Relaxed structures: I4/mmm TiAl3(101) on C2/c YNbO4(010)

3 cells of TiAl3(101) on 2 of YNbO4(010), with [11-1] along [001]; the film is strained by +0.5% and −0.7% in the plane and +0.3% along its normal. The learned potential PET-MAD placed the film on the substrate, for up to three pairs of terminations. DFT then relaxed up to 6 Å on each side of the interface, with the rest of the substrate held and the rest of the film rigid, and the same atoms of each slab alone.

The interface (36 Al, 16 Nb, 64 O, 12 Ti and 16 Y atoms), relaxed in r2SCAN+rVV10:
144
Lattice="5.0729 0 0 0.8027 10.5399 0 0 0 48" pbc="T T F"
O 2.792 1.097 6.556
O 5.225 4.184 6.557
O 3.193 6.367 6.556
O 5.627 9.454 6.557
Y 1.469 2.636 7.546
Y 1.871 7.906 7.546
Nb 3.804 0.003 7.611
Nb 4.206 5.273 7.611
O 5.032 1.264 8.438
O 2.984 4.005 8.432
O 5.433 6.534 8.438
O 3.386 9.275 8.432
O 2.441 1.314 9.244
O 0.501 3.956 9.244
O 2.843 6.584 9.244
O 0.902 9.226 9.244
Nb 1.268 0.001 10.019
Nb 1.669 5.271 10.019
Y 4.007 2.635 10.268
Y 4.408 7.905 10.268
O 5.134 0.844 11.144
O 2.877 4.426 11.142
O 5.536 6.114 11.144
O 3.278 9.696 11.142
O 2.663 1.791 12.027
O 0.275 3.479 12.027
O 3.065 7.061 12.027
O 0.676 8.748 12.027
Y 3.805 0 12.926
Y 4.206 5.27 12.926
Nb 1.469 2.635 13.167
Nb 1.87 7.905 13.167
O 0.308 1.34 13.987
O 2.63 3.93 13.987
O 0.71 6.609 13.987
O 3.031 9.2 13.987
O 2.845 1.34 14.682
O 5.166 3.93 14.682
O 3.246 6.609 14.682
O 5.567 9.2 14.682
Nb 4.005 2.635 15.502
Nb 4.407 7.905 15.502
Y 1.268 0 15.743
Y 1.67 5.27 15.743
O 5.2 1.791 16.641
O 2.811 3.479 16.641
O 5.601 7.061 16.641
O 3.212 8.748 16.641
O 2.61 0.844 17.491
O 5.401 4.426 17.491
O 3.012 6.114 17.491
O 5.802 9.696 17.491
Y 1.469 2.635 18.389
Y 1.87 7.905 18.389
Nb 3.805 0 18.63
Nb 4.206 5.27 18.63
O 4.965 1.296 19.45
O 3.045 3.975 19.45
O 5.367 6.565 19.45
O 3.447 9.244 19.45
O 2.429 1.296 20.145
O 0.509 3.975 20.145
O 2.83 6.565 20.145
O 0.91 9.244 20.145
Nb 1.268 0 20.965
Nb 1.67 5.27 20.965
Y 4.005 2.635 21.206
Y 4.407 7.905 21.206
O 0.074 0.844 22.104
O 2.864 4.426 22.104
O 0.475 6.114 22.104
O 3.265 9.696 22.104
O 2.661 1.77 22.924
O 0.289 3.491 22.944
O 3.092 7.098 23.023
O 0.693 8.73 22.97
Y 4.203 5.305 23.841
Y 4.619 10.491 23.852
Nb 1.487 2.627 24.059
Nb 1.821 7.876 24.175
O 0.842 6.409 24.811
O 0.27 1.364 24.87
O 2.691 3.895 24.913
O 3.134 9.126 24.99
O 2.813 1.323 25.536
O 5.197 3.901 25.578
O 5.669 9.036 25.652
O 3.288 6.606 25.757
Nb 3.983 2.666 26.348
Y 2.129 10.504 26.432
Y 1.623 5.209 26.568
Nb 4.145 8.046 26.687
O 5.109 1.483 27.507
O 2.324 3.198 27.464
O 5.537 6.874 27.637
O 4.063 9.971 27.678
Al 1.956 7.503 28.568
Al 4.608 0.172 28.724
Al 3.405 3.837 28.792
Ti 0.703 2.716 29.154
Ti 4.404 6.364 29.279
Ti 2.975 9.709 29.404
Al 1.859 5.326 30.244
Al 3.283 1.726 30.364
Al 5.538 8.724 30.438
Al 0.756 0.765 31.143
Al 4.488 4.255 31.165
Al 2.987 7.716 31.196
Al 1.869 3.221 32.019
Al 5.5 6.689 32.07
Al 4.074 10.227 32.074
Ti 4.37 2.183 32.915
Ti 2.957 5.669 32.905
Ti 1.546 9.215 32.908
Al 1.821 1.164 33.796
Al 0.406 4.655 33.8
Al 4.056 8.172 33.805
Al 4.356 0.123 34.671
Al 2.933 3.636 34.671
Al 1.509 7.15 34.671
Al 0.386 2.609 35.543
Al 4.036 6.122 35.543
Al 2.612 9.636 35.543
Ti 2.915 1.586 36.417
Ti 1.491 5.099 36.417
Ti 5.141 8.613 36.417
Al 0.371 0.56 37.281
Al 4.021 4.073 37.281
Al 2.597 7.587 37.281
Al 1.466 3.046 38.145
Al 5.115 6.559 38.145
Al 3.692 10.072 38.145
Al 3.991 2.02 38.988
Al 2.568 5.533 38.988
Al 1.145 9.046 38.988
Ti 1.457 0.999 39.917
Ti 5.106 4.512 39.917
Ti 3.683 8.026 39.917
Al 2.468 3.448 40.753
Al 1.044 6.961 40.753
Al 4.694 10.475 40.753
Al 4.744 2.324 41.5
Al 3.32 5.837 41.5
Al 1.897 9.351 41.5

The strained slab of I4/mmm TiAl3(101) alone (36 Al and 12 Ti atoms), relaxed in r2SCAN+rVV10:
48
Lattice="5.0729 0 0 0.8027 10.5399 0 0 0 25.92" pbc="T T F"
Al 4.845 0.239 6.483
Al 3.422 3.752 6.483
Al 1.998 7.266 6.483
Ti 0.793 2.698 7.25
Ti 4.443 6.211 7.25
Ti 3.02 9.725 7.25
Al 3.323 1.675 8.119
Al 1.899 5.188 8.119
Al 5.549 8.701 8.119
Al 0.8 0.657 9.027
Al 4.45 4.17 9.027
Al 3.027 7.684 9.027
Al 1.897 3.14 9.905
Al 5.546 6.653 9.905
Al 4.123 10.167 9.905
Ti 4.419 2.118 10.793
Ti 2.996 5.631 10.793
Ti 1.573 9.144 10.793
Al 1.874 1.096 11.664
Al 0.45 4.609 11.664
Al 4.1 8.123 11.664
Al 4.397 0.067 12.545
Al 2.974 3.58 12.545
Al 1.551 7.093 12.545
Al 0.428 2.553 13.417
Al 4.077 6.066 13.417
Al 2.654 9.579 13.417
Ti 2.956 1.53 14.291
Ti 1.533 5.043 14.291
Ti 5.182 8.556 14.291
Al 0.413 0.504 15.154
Al 4.062 4.017 15.154
Al 2.639 7.53 15.154
Al 1.507 2.99 16.018
Al 5.157 6.503 16.018
Al 3.733 10.016 16.018
Al 4.033 1.964 16.862
Al 2.61 5.477 16.862
Al 1.186 8.99 16.862
Ti 1.498 0.943 17.791
Ti 5.148 4.456 17.791
Ti 3.724 7.97 17.791
Al 2.509 3.392 18.627
Al 1.086 6.905 18.627
Al 4.736 10.419 18.627
Al 4.785 2.268 19.374
Al 3.362 5.781 19.374
Al 1.938 9.295 19.374

The interface (36 Al, 16 Nb, 64 O, 12 Ti and 16 Y atoms), relaxed in r2SCAN+rVV10:
144
Lattice="5.0729 0 0 0.8027 10.5399 0 0 0 50.4" pbc="T T F"
O 2.792 1.097 7.424
O 5.225 4.184 7.425
O 3.193 6.367 7.424
O 5.627 9.454 7.425
Y 1.469 2.636 8.414
Y 1.871 7.906 8.414
Nb 3.804 0.003 8.48
Nb 4.206 5.273 8.48
O 5.032 1.264 9.306
O 2.984 4.005 9.301
O 5.433 6.534 9.306
O 3.386 9.275 9.301
O 2.441 1.314 10.113
O 0.501 3.956 10.113
O 2.843 6.584 10.113
O 0.902 9.226 10.113
Nb 1.268 0.001 10.887
Nb 1.669 5.271 10.887
Y 4.007 2.635 11.136
Y 4.408 7.905 11.136
O 5.134 0.844 12.012
O 2.877 4.426 12.01
O 5.536 6.114 12.012
O 3.278 9.696 12.01
O 2.663 1.791 12.896
O 0.275 3.479 12.896
O 3.065 7.061 12.896
O 0.676 8.748 12.896
Y 3.805 0 13.794
Y 4.206 5.27 13.794
Nb 1.469 2.635 14.035
Nb 1.87 7.905 14.035
O 0.308 1.34 14.855
O 2.63 3.93 14.855
O 0.71 6.609 14.855
O 3.031 9.2 14.855
O 2.845 1.34 15.55
O 5.166 3.93 15.55
O 3.246 6.609 15.55
O 5.567 9.2 15.55
Nb 4.005 2.635 16.37
Nb 4.407 7.905 16.37
Y 1.268 0 16.611
Y 1.67 5.27 16.611
O 5.2 1.791 17.509
O 2.811 3.479 17.509
O 5.601 7.061 17.509
O 3.212 8.748 17.509
O 2.61 0.844 18.359
O 5.401 4.426 18.359
O 3.012 6.114 18.359
O 5.802 9.696 18.359
Y 1.469 2.635 19.257
Y 1.87 7.905 19.257
Nb 3.805 0 19.499
Nb 4.206 5.27 19.499
O 4.965 1.296 20.319
O 3.045 3.975 20.319
O 5.367 6.565 20.319
O 3.447 9.244 20.319
O 2.429 1.296 21.013
O 0.509 3.975 21.013
O 2.83 6.565 21.013
O 0.91 9.244 21.013
Nb 1.268 0 21.833
Nb 1.67 5.27 21.833
Y 4.005 2.635 22.074
Y 4.407 7.905 22.074
O 0.074 0.844 22.973
O 2.864 4.426 22.973
O 0.475 6.114 22.973
O 3.265 9.696 22.973
O 2.685 1.787 23.838
O 0.282 3.491 23.806
O 3.067 7.054 23.808
O 5.717 8.739 23.855
Y 3.806 0.007 24.708
Y 4.218 5.272 24.698
Nb 1.48 2.663 24.956
Nb 1.879 7.888 24.959
O 0.258 1.389 25.77
O 2.779 3.868 25.772
O 0.604 6.676 25.846
O 3.058 9.186 25.773
O 0.328 3.947 26.443
O 3.11 6.569 26.431
O 2.774 1.343 26.548
O 5.583 9.263 26.554
Nb 4.051 2.688 27.111
Nb 4.371 7.876 27.156
Y 2.076 10.521 27.5
Y 1.646 5.353 27.594
O 3.383 4.031 28.336
O 5.107 1.656 28.378
O 3.083 8.641 28.373
O 5.239 6.92 28.539
Al 3.692 4.484 30.078
Al 2.612 8.331 30.106
Al 5.104 1.34 30.157
Al 5.033 7.009 30.536
Al 2.598 0.288 30.936
Al 1.167 3.73 30.988
Ti 2.345 6.154 31.691
Ti 0.88 9.686 31.708
Ti 3.684 2.658 31.937
Al 4.818 5.21 32.628
Al 3.475 8.638 32.579
Al 1.16 1.647 32.691
Al 3.732 0.59 33.541
Al 0.897 7.632 33.459
Al 2.274 4.179 33.553
Al 4.823 3.138 34.414
Al 3.407 6.628 34.381
Al 1.991 10.104 34.371
Ti 4.516 9.094 35.249
Ti 2.287 2.093 35.264
Ti 0.855 5.621 35.277
Al 4.812 1.065 36.143
Al 3.389 4.579 36.143
Al 1.966 8.092 36.143
Al 2.274 0.046 37.019
Al 0.851 3.56 37.019
Al 4.5 7.073 37.019
Al 3.377 2.532 37.891
Al 1.954 6.046 37.891
Al 5.604 9.559 37.891
Ti 0.834 1.508 38.749
Ti 4.483 5.021 38.749
Ti 3.06 8.535 38.749
Al 3.363 0.483 39.632
Al 1.939 3.996 39.632
Al 5.589 7.509 39.632
Al 4.475 2.975 40.476
Al 3.052 6.488 40.476
Al 1.628 10.002 40.476
Al 1.953 1.96 41.406
Al 0.529 5.473 41.406
Al 4.179 8.986 41.406
Ti 4.466 0.928 42.233
Ti 3.043 4.441 42.233
Ti 1.62 7.955 42.233
Al 0.414 3.384 43.029
Al 4.064 6.897 43.029
Al 2.64 10.41 43.029

The strained slab of I4/mmm TiAl3(101) alone (36 Al and 12 Ti atoms), relaxed in r2SCAN+rVV10:
48
Lattice="5.0729 0 0 0.8027 10.5399 0 0 0 25.92" pbc="T T F"
Al 0.522 1.361 6.514
Al 4.172 4.875 6.514
Al 2.748 8.388 6.514
Al 2.793 0.232 7.236
Al 1.369 3.745 7.236
Al 5.019 7.258 7.236
Ti 3.813 2.689 8.084
Ti 2.39 6.202 8.084
Ti 0.966 9.716 8.084
Al 1.276 1.67 9.025
Al 4.925 5.184 9.025
Al 3.502 8.697 9.025
Al 3.813 0.648 9.864
Al 2.39 4.162 9.864
Al 0.966 7.675 9.864
Al 4.89 3.124 10.742
Al 3.467 6.637 10.742
Al 2.043 10.15 10.742
Ti 2.35 2.103 11.611
Ti 0.926 5.616 11.611
Ti 4.576 9.13 11.611
Al 4.874 1.075 12.491
Al 3.45 4.588 12.491
Al 2.027 8.102 12.491
Al 2.336 0.056 13.366
Al 0.912 3.569 13.366
Al 4.562 7.083 13.366
Al 3.439 2.542 14.238
Al 2.015 6.055 14.238
Al 5.665 9.569 14.238
Ti 0.895 1.518 15.096
Ti 4.545 5.031 15.096
Ti 3.121 8.544 15.096
Al 3.424 0.493 15.98
Al 2.001 4.006 15.98
Al 0.577 7.519 15.98
Al 4.536 2.985 16.823
Al 3.113 6.498 16.823
Al 1.689 10.011 16.823
Al 2.014 1.969 17.754
Al 0.591 5.482 17.754
Al 4.24 8.996 17.754
Ti 4.528 0.938 18.581
Ti 3.104 4.451 18.581
Ti 1.681 7.964 18.581
Al 0.475 3.393 19.377
Al 4.125 6.907 19.377
Al 2.701 10.42 19.377
